Relaxed structures from a DFT study of interstitial C near the interface of SiO2 on the polar faces of 4H-SiC

They can include metastable forms and reference structures, such as a clean host or a free molecule. Learned potentials proposed many of the starting structures, and made any amorphous part.

A periodic cell (C92H8O63Si120, charge -1, net moment 1 μB), relaxed in r2SCAN:
283
Lattice="11.0972 0 0 -0.4268 11.089 0 -0.8096 0.6209 25.9901" pbc="T T T"
C 4.05 4.6 0.531
C 3.2 7.638 0.61
C 8.355 9.091 0.59
C 8.008 1.091 0.726
C 4.968 1.639 0.698
C 0.933 5.361 0.722
C 9.228 6.081 0.683
C 6.171 6.858 0.672
C 10.908 0.227 0.799
C 1.913 2.423 0.79
C 7.056 3.925 0.793
C 0.215 8.337 0.785
C 5.348 9.829 0.76
C 2.35 10.589 0.769
C 10.018 3.133 0.878
Si 2.734 5.864 1.139
Si 7.941 7.316 1.201
Si 7.09 10.35 1.212
Si 3.648 2.899 1.276
Si 5.744 5.135 1.291
Si 4.911 8.092 1.307
Si 1.925 8.837 1.328
Si 10.035 9.573 1.334
Si 1.506 0.709 1.413
Si 6.637 2.208 1.361
Si 0.618 3.639 1.391
Si 8.769 4.433 1.381
Si -0.268 6.619 1.398
Si 4.074 11.047 1.373
Si 9.661 1.44 1.519
C 2.759 5.861 3.113
C 6.622 2.177 3.247
C 3.643 2.911 3.193
C 5.74 5.133 3.194
C 7.895 7.36 3.157
C 4.898 8.091 3.199
C 1.927 8.826 3.224
C 10.025 9.564 3.232
C 7.065 10.337 3.156
C 1.503 0.698 3.285
C 0.641 3.645 3.277
C 8.744 4.397 3.272
C -0.219 6.614 3.274
C 4.062 11.047 3.25
C 9.621 1.425 3.352
Si 6.202 0.447 3.847
Si 5.334 3.409 3.847
Si 2.358 4.149 3.825
Si 7.457 5.64 3.826
Si 4.459 6.362 3.804
Si 1.5 7.092 3.828
Si 6.62 8.591 3.791
Si 3.215 1.194 3.872
Si 0.233 1.929 3.925
Si 8.32 2.675 3.891
Si 10.454 4.885 3.881
Si 9.588 7.839 3.851
Si 3.629 9.319 3.856
Si 0.64 10.049 3.869
Si 8.748 10.781 3.881
C 6.189 0.433 5.748
C 2.36 4.143 5.741
C 7.452 5.627 5.734
C 4.464 6.361 5.72
C 1.504 7.09 5.738
C 6.605 8.585 5.713
C 3.205 1.187 5.773
C 0.218 1.917 5.802
C 8.311 2.655 5.777
C 5.331 3.399 5.75
C 10.456 4.873 5.769
C 9.592 7.833 5.752
C 3.622 9.318 5.756
C 0.636 10.046 5.771
C 8.738 10.774 5.771
Si 7.876 7.351 6.348
Si 1.496 0.684 6.401
Si 9.592 1.415 6.38
Si 6.603 2.154 6.374
Si 3.629 2.911 6.387
Si 0.652 3.651 6.378
Si 8.738 4.387 6.362
Si 5.744 5.134 6.351
Si 2.774 5.864 6.374
Si -0.208 6.602 6.356
Si 4.901 8.083 6.356
Si 1.92 8.812 6.379
Si 10.021 9.549 6.387
Si 7.031 10.291 6.382
Si 4.056 11.038 6.386
C 8.738 4.373 8.248
C 5.736 5.125 8.242
C -0.206 6.598 8.242
C 7.871 7.347 8.233
C 1.488 0.682 8.295
C 9.585 1.403 8.258
C 6.59 2.138 8.263
C 3.623 2.898 8.29
C 0.652 3.642 8.262
C 2.768 5.856 8.279
C 4.898 8.076 8.261
C 1.917 8.809 8.277
C 10.02 9.549 8.279
C 7.024 10.29 8.283
C 4.047 11.031 8.288
Si 10.045 3.119 8.849
Si 7 3.87 8.837
Si 9.169 6.127 8.824
Si 7.882 0.927 8.913
Si 4.892 1.662 8.939
Si 1.917 2.413 8.923
Si 4.042 4.622 8.916
Si 1.059 5.361 8.906
Si 6.173 6.843 8.885
Si 3.198 7.578 8.912
Si 0.206 8.313 8.897
Si 8.306 9.057 8.899
Si 5.319 9.793 8.919
Si 2.341 10.533 8.913
Si -0.657 11.277 8.906
C 10.052 3.099 10.714
C 6.987 3.853 10.693
C 9.165 6.124 10.678
C 7.881 0.925 10.83
C 1.91 2.414 10.833
C 4.041 4.615 10.829
C 1.054 5.349 10.821
C 6.17 6.834 10.788
C 3.197 7.572 10.823
C 0.197 8.301 10.793
C 8.3 9.049 10.798
C 5.314 9.787 10.829
C 2.33 10.528 10.804
C -0.665 11.278 10.803
C 4.883 1.654 10.873
Si 8.734 4.359 11.108
Si 1.475 0.679 11.411
Si 5.773 5.096 11.396
Si -0.255 6.566 11.399
Si 7.885 7.303 11.391
Si 1.9 8.803 11.421
Si 10.015 9.546 11.4
Si 7.024 10.281 11.445
Si 9.588 1.427 11.457
Si 6.608 2.166 11.456
Si 3.602 2.904 11.504
Si 0.605 3.626 11.456
Si 2.766 5.848 11.458
Si 4.904 8.062 11.467
Si 4.023 10.999 11.482
C 8.736 4.335 12.834
C 1.474 0.674 13.269
C 5.813 5.077 13.281
C -0.287 6.531 13.304
C 7.9 7.267 13.29
C 1.877 8.793 13.298
C 10.013 9.554 13.273
C 7.021 10.272 13.336
C 9.58 1.445 13.444
C 6.617 2.169 13.396
C 0.56 3.621 13.409
C 2.778 5.855 13.368
C 4.916 8.048 13.414
C 4.014 10.974 13.406
C 3.579 2.917 13.472
Si 7.634 5.435 13.81
Si 8.353 2.875 13.894
Si 10.193 4.79 13.86
Si 4.548 6.292 13.934
Si 1.417 7.071 13.903
Si 9.594 7.81 13.856
Si 0.615 10.04 13.886
Si 6.164 0.415 13.969
Si 3.158 1.141 13.971
Si 0.222 1.869 13.996
Si 5.344 3.406 13.971
Si 2.237 4.189 14.049
Si 6.659 8.518 13.97
Si 3.553 9.206 14.045
Si 8.726 10.766 13.951
C 8.718 4.404 15.161
H 1.255 7.149 15.35
O 9.534 7.931 15.489
O 0.66 10.2 15.532
O 6.041 0.378 15.583
O 2.944 1.013 15.603
O 5.503 3.61 15.605
O 4.768 6.146 15.567
O 6.978 8.54 15.605
O 8.725 10.491 15.585
O 0.424 1.653 15.657
O 1.954 4.464 15.664
O 3.323 8.908 15.663
Si 1.515 0.53 16.228
H 8.699 4.443 16.248
Si 8.473 8.977 16.153
Si 5.152 4.891 16.533
Si 6.181 0.678 17.149
H 10.358 1.736 17.061
Si 2.356 5.092 17.114
O 2.409 6.708 17.107
Si 3.052 8.204 17.12
O 7.404 1.708 17.326
O 3.839 4.524 17.401
O 4.835 1.384 17.723
O 6.222 5.258 17.678
O 8.72 8.88 17.722
O 4.503 8.124 17.818
O 1.183 11.464 17.825
O 9.98 1.471 17.911
O 6.036 10.338 17.872
O 2.047 9.066 18.049
O 1.46 4.532 18.338
Si 8.571 2.06 18.389
O 8.639 3.683 18.522
O 8.875 6.378 18.697
Si 5.541 9.012 18.669
Si 1.417 10.273 18.931
Si 8.359 7.898 18.958
Si 4.483 2.147 19.115
O 6.747 8.02 19.083
O 2.911 2.501 19.204
Si 5.806 4.982 19.265
O 5.401 3.426 19.384
Si 8.62 4.98 19.497
Si 1.805 3.589 19.638
O 0.001 9.954 19.621
H 4.755 5.875 19.741
O 8.168 1.314 19.766
O 4.811 9.514 20.006
O 0.425 2.89 20.129
O 7.148 5.151 20.151
O 2.44 10.612 20.159
O 4.901 1.109 20.268
O 9.063 8.443 20.286
O 9.7 4.728 20.656
Si 3.983 10.721 20.674
Si 10.097 9.555 20.84
O 2.394 4.444 20.903
Si 8.624 1.001 21.288
Si -0.603 3.456 21.277
O 9.208 10.82 21.333
O 1.143 6.541 21.739
O 9.473 2.307 21.761
O -0.121 8.89 22.021
O 7.251 0.79 22.143
Si 1.584 5.047 22.192
O 4.377 10.651 22.237
O 0.331 4.042 22.456
Si 0.282 7.493 22.748
Si 5.606 11.314 23.076
O 10.128 6.63 23.207
O 2.365 5.151 23.6
C 7.978 7.475 23.933
O 8.533 8.737 23.949
O 1.29 7.799 23.989
O 5.346 1.294 24.071
O 6.645 7.612 24.13
O 6.222 10.189 24.06
O 4.277 3.592 24.254
O 8.521 4.721 24.305
O 4.814 5.928 24.269
O 4.004 8.289 24.262
O 2.282 10.102 24.31
O 8.559 11.189 24.298
O 0.012 11.463 24.346
O 2.725 1.568 24.377
O 9.986 2.504 24.457
Si 3.578 4.982 24.648
Si 9.23 6.22 24.576
Si 2.477 8.563 24.746
Si 7.678 9.911 24.715
Si 4.185 2.114 24.82
Si 5.228 7.373 24.814
Si 10.159 0.969 24.94
Si 1.512 11.359 24.917
Si 8.787 3.367 25.139
O 7.526 2.245 25.343
O -0.323 5.899 25.339
H 1.035 3.057 25.683
H 6.274 4.532 25.688
H -0.617 8.908 25.677
H 4.493 10.445 25.657

A periodic cell (C92H8O63Si120, charge -2), relaxed in r2SCAN:
283
Lattice="11.0972 0 0 -0.4268 11.089 0 -0.8096 0.6209 25.9901" pbc="T T T"
C 4.08 4.61 0.531
C 6.193 6.857 0.455
Si 8.05 7.29 0.454
C 8.402 9.173 0.543
C 3.233 7.651 0.589
C 4.997 1.65 0.709
C 0.978 5.366 0.72
C 9.351 6.014 0.734
C 10.927 0.241 0.789
C 8.027 1.1 0.753
C 1.941 2.435 0.799
C 7.098 3.937 0.796
C 0.24 8.34 0.803
C 5.381 9.845 0.75
C 2.372 10.603 0.77
C 10.043 3.134 0.913
Si 2.766 5.876 1.133
Si 5.796 5.175 1.234
Si 4.979 8.088 1.244
Si 7.123 10.351 1.23
Si 3.676 2.914 1.285
Si 1.956 8.844 1.328
Si 10.053 9.581 1.336
Si 1.525 0.722 1.414
Si 6.665 2.224 1.375
Si 0.646 3.653 1.402
Si 8.804 4.428 1.437
Si -0.205 6.621 1.449
Si 4.102 11.054 1.373
Si 9.685 1.443 1.536
C 2.787 5.872 3.115
C 3.67 2.922 3.199
C 5.775 5.158 3.162
C 4.941 8.089 3.161
C 1.958 8.833 3.226
C 10.049 9.57 3.237
C 7.091 10.341 3.167
C 1.526 0.705 3.289
C 6.646 2.188 3.258
C 0.667 3.652 3.292
C 8.767 4.403 3.309
C -0.186 6.623 3.31
C 7.925 7.362 3.275
C 4.089 11.053 3.251
C 9.645 1.429 3.369
Si 6.231 0.45 3.848
Si 5.365 3.435 3.835
Si 2.384 4.161 3.827
Si 7.49 5.687 3.828
Si 4.495 6.373 3.785
Si 1.53 7.1 3.839
Si 6.675 8.566 3.781
Si 3.669 9.314 3.837
Si 3.24 1.2 3.871
Si 0.256 1.936 3.932
Si 8.345 2.683 3.907
Si 10.478 4.895 3.899
Si 9.579 7.836 3.855
Si 0.661 10.052 3.868
Si 8.772 10.78 3.887
C 5.351 3.411 5.748
C 2.381 4.152 5.748
C 4.491 6.369 5.717
C 6.612 8.602 5.732
C 6.209 0.442 5.754
C 3.226 1.194 5.776
C 0.239 1.923 5.813
C 8.333 2.657 5.793
C 10.476 4.879 5.789
C 7.468 5.615 5.759
C 1.532 7.097 5.751
C 9.63 7.843 5.777
C 3.646 9.321 5.75
C 0.659 10.053 5.776
C 8.759 10.776 5.783
Si 7.896 7.357 6.329
Si 1.517 0.689 6.401
Si 9.611 1.415 6.385
Si 6.62 2.163 6.373
Si 3.652 2.919 6.384
Si 0.672 3.658 6.384
Si 8.752 4.393 6.372
Si 5.768 5.141 6.355
Si 2.802 5.872 6.374
Si -0.186 6.613 6.365
Si 4.926 8.091 6.356
Si 1.945 8.818 6.377
Si 10.045 9.55 6.394
Si 7.046 10.293 6.386
Si 4.078 11.042 6.38
C 7.886 7.353 8.237
C 1.505 0.687 8.302
C 9.602 1.409 8.269
C 6.604 2.144 8.269
C 3.64 2.903 8.295
C 0.669 3.646 8.272
C 8.755 4.376 8.265
C 5.747 5.13 8.254
C 2.785 5.86 8.287
C -0.187 6.601 8.257
C 4.91 8.079 8.27
C 1.933 8.814 8.283
C 10.037 9.557 8.292
C 7.04 10.299 8.294
C 4.061 11.035 8.291
Si 7.013 3.877 8.841
Si 9.183 6.134 8.827
Si 7.896 0.933 8.916
Si 4.906 1.666 8.939
Si 1.933 2.417 8.925
Si 10.06 3.125 8.854
Si 4.057 4.626 8.921
Si 1.075 5.366 8.911
Si 6.19 6.849 8.885
Si 3.213 7.582 8.915
Si 0.22 8.319 8.9
Si 8.319 9.061 8.9
Si 5.334 9.796 8.92
Si 2.355 10.537 8.914
Si -0.642 11.282 8.912
C 10.062 3.103 10.724
C 6.995 3.856 10.702
C 9.174 6.128 10.686
C 7.89 0.931 10.839
C 1.921 2.417 10.84
C 4.049 4.617 10.839
C 1.064 5.352 10.83
C 6.179 6.838 10.796
C 3.205 7.575 10.832
C 0.207 8.306 10.801
C 8.308 9.054 10.806
C 5.322 9.791 10.836
C 2.339 10.532 10.81
C -0.656 11.283 10.812
C 4.892 1.657 10.88
Si 8.743 4.363 11.112
Si 1.484 0.682 11.415
Si 5.782 5.101 11.401
Si -0.247 6.57 11.402
Si 7.893 7.307 11.394
Si 1.908 8.806 11.424
Si 10.023 9.55 11.403
Si 7.032 10.285 11.448
Si 9.597 1.431 11.461
Si 6.616 2.17 11.461
Si 3.611 2.907 11.508
Si 0.614 3.629 11.458
Si 2.773 5.85 11.463
Si 4.912 8.065 11.469
Si 4.03 11.002 11.483
C 8.739 4.338 12.841
C 1.478 0.676 13.276
C 5.817 5.08 13.291
C -0.283 6.534 13.311
C 7.904 7.271 13.297
C 1.88 8.796 13.303
C 10.016 9.557 13.28
C 7.022 10.276 13.344
C 6.62 2.171 13.407
C 0.563 3.623 13.414
C 2.781 5.857 13.377
C 4.919 8.05 13.422
C 4.014 10.976 13.409
C 9.583 1.448 13.452
C 3.581 2.918 13.483
Si 7.638 5.438 13.816
Si 8.357 2.878 13.9
Si 10.197 4.792 13.864
Si 4.549 6.294 13.94
Si 1.421 7.074 13.907
Si 9.597 7.813 13.862
Si 0.617 10.042 13.89
Si 6.161 0.416 13.974
Si 3.159 1.141 13.98
Si 0.225 1.872 13.999
Si 5.346 3.409 13.978
Si 6.66 8.521 13.973
Si 3.554 9.208 14.049
Si 8.728 10.769 13.956
Si 2.237 4.192 14.056
C 8.724 4.407 15.167
H 1.257 7.155 15.353
O 9.534 7.935 15.496
O 0.655 10.2 15.537
O 2.939 1.009 15.614
O 5.497 3.612 15.614
O 4.755 6.146 15.576
O 6.974 8.542 15.61
O 8.724 10.492 15.592
O 5.575 11.459 15.586
O 0.421 1.656 15.663
O 1.936 4.466 15.671
O 3.318 8.908 15.669
Si 1.507 0.529 16.235
Si 8.47 8.978 16.156
H 8.705 4.446 16.254
Si 5.131 4.889 16.54
H 10.33 1.746 17.045
Si 2.335 5.089 17.124
O 2.396 6.705 17.116
Si 3.033 8.203 17.123
Si 6.136 0.683 17.15
O 7.365 1.711 17.3
O 3.816 4.513 17.403
O 4.796 1.397 17.732
O 6.188 5.262 17.693
O 8.703 8.878 17.727
O 4.477 8.126 17.834
O 1.157 11.459 17.834
O 9.942 1.474 17.887
O 5.993 10.347 17.879
O 2.019 9.063 18.045
Si 8.529 2.049 18.369
O 1.436 4.542 18.352
O 8.583 3.67 18.518
O 8.826 6.362 18.669
Si 5.513 9.021 18.683
Si 1.385 10.261 18.938
Si 8.331 7.886 18.952
Si 4.44 2.152 19.129
O 6.722 8.03 19.083
O 2.872 2.521 19.236
Si 5.763 4.984 19.278
O 5.365 3.427 19.397
Si 8.569 4.973 19.485
O -0.024 9.927 19.631
O 8.119 1.273 19.725
Si 1.748 3.598 19.663
H 4.706 5.873 19.749
O 4.785 9.519 20.021
O 0.361 2.878 20.108
O 7.107 5.158 20.154
O 2.407 10.602 20.161
O 4.856 1.107 20.274
O 9.053 8.396 20.28
O 9.65 4.716 20.637
Si 3.945 10.72 20.688
Si 10.063 9.523 20.848
O 2.283 4.449 20.952
Si 8.563 0.96 21.254
Si -0.685 3.422 21.253
O 9.155 10.789 21.294
O 9.387 2.277 21.723
O 0.964 6.474 21.859
O -0.178 8.874 22.047
O 7.187 0.747 22.089
Si 1.449 4.987 22.266
O 4.32 10.657 22.253
O 0.207 3.966 22.467
Si 0.133 7.483 22.845
Si 5.566 11.312 23.073
O 9.902 6.753 23.324
O 2.191 4.974 23.691
O 6.521 7.46 23.728
O 5.357 1.337 24.044
O 4.54 6.001 24.049
O 1.205 7.791 24.033
O 8.415 8.773 24.002
O 3.919 8.392 24.134
O 6.202 10.221 24.076
O 8.575 11.298 24.194
O 4.31 3.628 24.289
O 2.175 10.114 24.277
O 0.019 11.567 24.337
O 2.758 1.587 24.385
O 8.447 4.773 24.38
O 9.982 2.585 24.467
C 7.692 7.638 24.529
Si 3.493 4.967 24.646
Si 5.128 7.394 24.564
Si 2.42 8.585 24.72
Si 7.697 10.047 24.689
Si 4.212 2.142 24.835
Si 9.117 6.285 24.759
Si 10.157 1.044 24.928
Si 1.505 11.401 24.922
Si 8.777 3.414 25.176
O -0.316 5.893 25.35
O 7.543 2.254 25.368
H 4.536 10.48 25.647
H 1.056 3.08 25.694
H 6.34 4.53 25.691
H -0.596 8.892 25.696

A periodic cell (C92H8O63Si120, charge -2), relaxed in r2SCAN:
283
Lattice="11.0972 0 0 -0.4268 11.089 0 -0.8096 0.6209 25.9901" pbc="T T T"
C 4.062 4.606 0.524
C 9.287 6.048 0.594
C 6.166 6.855 0.648
C 3.215 7.636 0.615
C 8.361 9.078 0.607
C 8.029 1.054 0.725
C 4.976 1.644 0.676
C 0.97 5.329 0.718
C 10.926 0.171 0.802
C 1.93 2.402 0.793
C 7.075 3.918 0.764
C 0.229 8.318 0.794
C 5.356 9.818 0.789
C 2.369 10.578 0.783
C 10.053 3.075 0.871
Si 2.762 5.859 1.145
Si 7.943 7.29 1.106
Si 7.099 10.327 1.244
Si 6.656 2.198 1.33
Si 3.661 2.903 1.266
Si 8.798 4.388 1.346
Si 5.751 5.145 1.272
Si 4.924 8.068 1.32
Si 1.943 8.825 1.334
Si 1.521 0.69 1.416
Si 0.645 3.614 1.399
Si -0.226 6.593 1.387
Si 10.04 9.54 1.355
Si 4.09 11.046 1.376
Si 9.68 1.393 1.525
C 2.776 5.849 3.117
C 7.919 7.326 3.125
C 6.64 2.157 3.225
C 3.659 2.902 3.189
C 8.77 4.381 3.242
C 5.761 5.114 3.184
C 4.915 8.079 3.208
C 1.944 8.81 3.229
C 10.039 9.538 3.245
C 7.082 10.314 3.173
C 1.515 0.679 3.289
C 0.66 3.621 3.284
C -0.204 6.589 3.262
C 4.077 11.043 3.252
C 9.639 1.399 3.356
Si 6.218 0.429 3.846
Si 5.356 3.394 3.835
Si 2.375 4.136 3.825
Si 7.475 5.621 3.809
Si 4.481 6.345 3.791
Si 1.516 7.074 3.827
Si 9.598 7.81 3.842
Si 6.641 8.561 3.784
Si 3.229 1.184 3.871
Si 0.248 1.909 3.928
Si 8.336 2.658 3.875
Si 10.474 4.863 3.872
Si 3.65 9.308 3.856
Si 0.655 10.029 3.876
Si 8.764 10.758 3.887
C 6.203 0.418 5.749
C 5.343 3.379 5.745
C 2.373 4.127 5.743
C 7.468 5.606 5.725
C 4.478 6.343 5.717
C 1.515 7.075 5.738
C 9.605 7.812 5.749
C 6.622 8.562 5.712
C 3.216 1.171 5.775
C 0.231 1.9 5.807
C 8.325 2.64 5.766
C 10.467 4.855 5.765
C 3.633 9.303 5.758
C 0.648 10.031 5.776
C 8.752 10.756 5.777
Si 5.759 5.115 6.343
Si 7.89 7.33 6.343
Si 1.51 0.667 6.403
Si 9.603 1.399 6.378
Si 6.615 2.14 6.37
Si 3.644 2.894 6.384
Si 0.664 3.636 6.377
Si 8.748 4.371 6.357
Si 2.787 5.849 6.371
Si -0.196 6.585 6.355
Si 4.916 8.067 6.351
Si 1.933 8.797 6.38
Si 10.035 9.529 6.386
Si 7.041 10.272 6.38
Si 4.068 11.023 6.386
C 8.748 4.363 8.248
C 5.747 5.115 8.241
C -0.196 6.587 8.245
C 7.881 7.335 8.236
C 1.498 0.672 8.3
C 9.594 1.395 8.26
C 6.602 2.128 8.264
C 3.634 2.889 8.293
C 0.662 3.632 8.263
C 2.778 5.846 8.28
C 4.908 8.065 8.262
C 1.927 8.798 8.282
C 10.03 9.537 8.282
C 7.034 10.279 8.285
C 4.057 11.022 8.292
Si 10.054 3.111 8.848
Si 7.01 3.861 8.834
Si 9.179 6.117 8.825
Si 7.891 0.917 8.912
Si 4.902 1.653 8.938
Si 1.927 2.404 8.924
Si 4.053 4.615 8.915
Si 1.069 5.352 8.904
Si 6.183 6.833 8.884
Si 3.209 7.567 8.912
Si 0.216 8.304 8.898
Si 8.314 9.048 8.901
Si 5.329 9.783 8.917
Si 2.351 10.524 8.914
Si -0.649 11.268 8.906
C 10.059 3.097 10.717
C 6.995 3.85 10.695
C 9.172 6.12 10.683
C 7.887 0.923 10.833
C 1.918 2.411 10.837
C 4.049 4.611 10.832
C 1.062 5.345 10.824
C 6.178 6.83 10.792
C 3.204 7.569 10.827
C 0.204 8.298 10.797
C 8.305 9.047 10.804
C 5.321 9.783 10.833
C 2.338 10.525 10.81
C -0.658 11.274 10.806
C 4.891 1.65 10.877
Si 8.741 4.356 11.112
Si 1.481 0.676 11.414
Si 5.78 5.093 11.398
Si -0.249 6.562 11.402
Si 7.892 7.3 11.394
Si 1.907 8.799 11.422
Si 10.021 9.543 11.403
Si 7.03 10.279 11.449
Si 9.597 1.424 11.457
Si 6.614 2.164 11.456
Si 3.61 2.901 11.504
Si 0.611 3.622 11.458
Si 2.774 5.844 11.458
Si 4.911 8.058 11.469
Si 4.03 10.997 11.484
C 8.74 4.334 12.841
C 1.478 0.671 13.276
C 5.817 5.074 13.286
C -0.283 6.53 13.309
C 7.904 7.266 13.298
C 1.881 8.791 13.303
C 10.018 9.553 13.279
C 7.021 10.275 13.347
C 9.584 1.445 13.444
C 6.621 2.171 13.4
C 0.565 3.62 13.416
C 2.782 5.853 13.371
C 4.92 8.047 13.421
C 4.019 10.974 13.413
C 3.582 2.915 13.479
Si 7.638 5.434 13.817
Si 8.358 2.872 13.899
Si 10.199 4.789 13.864
Si 4.551 6.291 13.934
Si 1.421 7.068 13.905
Si 9.599 7.81 13.86
Si 0.618 10.038 13.893
Si 8.73 10.769 13.949
Si 6.165 0.422 13.98
Si 3.161 1.14 13.976
Si 0.224 1.869 13.997
Si 5.347 3.406 13.974
Si 6.662 8.52 13.976
Si 3.557 9.207 14.045
Si 2.241 4.19 14.053
C 8.723 4.4 15.168
H 1.262 7.143 15.352
O 9.537 7.936 15.496
O 0.662 10.202 15.542
O 6.024 0.426 15.598
O 2.942 1.017 15.611
O 5.498 3.613 15.613
O 4.762 6.148 15.571
O 6.981 8.55 15.614
O 8.732 10.501 15.587
O 0.415 1.653 15.665
O 1.961 4.471 15.672
O 3.323 8.921 15.668
Si 1.511 0.536 16.232
Si 8.479 8.988 16.154
H 8.704 4.44 16.254
Si 5.148 4.895 16.537
H 10.323 1.731 17.094
Si 2.356 5.106 17.12
O 2.418 6.724 17.119
Si 3.051 8.224 17.125
Si 6.148 0.738 17.165
O 7.37 1.773 17.35
O 3.837 4.532 17.415
O 6.218 5.272 17.682
O 8.729 8.909 17.724
O 4.802 1.444 17.751
O 4.502 8.159 17.825
O 1.177 11.484 17.834
O 9.939 1.493 17.949
O 6.01 10.395 17.884
O 2.044 9.085 18.057
O 1.447 4.563 18.343
Si 8.538 2.113 18.416
O 8.646 3.733 18.557
O 8.88 6.422 18.724
Si 5.534 9.057 18.673
Si 1.415 10.293 18.941
Si 8.357 7.943 18.968
O 6.745 8.068 19.077
Si 4.465 2.201 19.155
O 2.904 2.592 19.31
Si 5.801 5.021 19.272
O 5.405 3.466 19.418
Si 8.616 5.031 19.533
O 0.008 9.967 19.644
Si 1.775 3.684 19.691
H 4.743 5.917 19.73
O 8.103 1.39 19.795
O 4.806 9.546 20.015
O 0.405 2.964 20.185
O 7.136 5.209 20.162
O 2.441 10.642 20.162
O 4.894 1.144 20.287
O 9.047 8.498 20.298
O 9.68 4.79 20.711
Si 3.981 10.752 20.688
O 2.292 4.627 20.925
Si 10.071 9.618 20.853
Si 8.589 1.062 21.304
Si -0.628 3.515 21.341
O 9.19 10.902 21.289
O 9.432 2.367 21.784
O 0.861 6.6 21.867
O -0.211 9.004 22.097
O 7.247 0.801 22.185
O 4.375 10.677 22.247
Si 1.495 5.164 22.26
O 0.307 4.081 22.532
Si 0.127 7.629 22.897
Si 5.555 11.404 23.103
O 9.887 6.993 23.484
O 2.369 5.353 23.597
O 7.855 8.64 23.805
O 5.286 1.469 23.966
O 7.545 6.438 24.039
O 1.227 7.926 24.045
C 6.978 7.616 24.057
O 4.141 3.655 24.209
O 8.81 4.536 24.233
O 3.993 8.278 24.219
O 6.083 10.38 24.232
O 4.88 5.962 24.283
O 2.414 10.145 24.342
O 8.639 10.987 24.256
O 2.661 1.595 24.387
O 10.073 2.326 24.445
O 0.047 11.28 24.364
Si 3.584 5.088 24.643
Si 9.153 6.117 24.698
Si 5.304 7.455 24.744
Si 4.116 2.186 24.798
Si 2.503 8.589 24.765
Si 7.547 9.92 24.752
Si 10.197 0.802 24.945
Si 1.544 11.337 24.939
Si 8.908 3.23 25.129
O 7.612 2.133 25.329
O -0.295 5.784 25.344
H 1.039 3.037 25.689
H 6.297 4.543 25.656
H -0.602 8.894 25.686
H 4.503 10.445 25.688
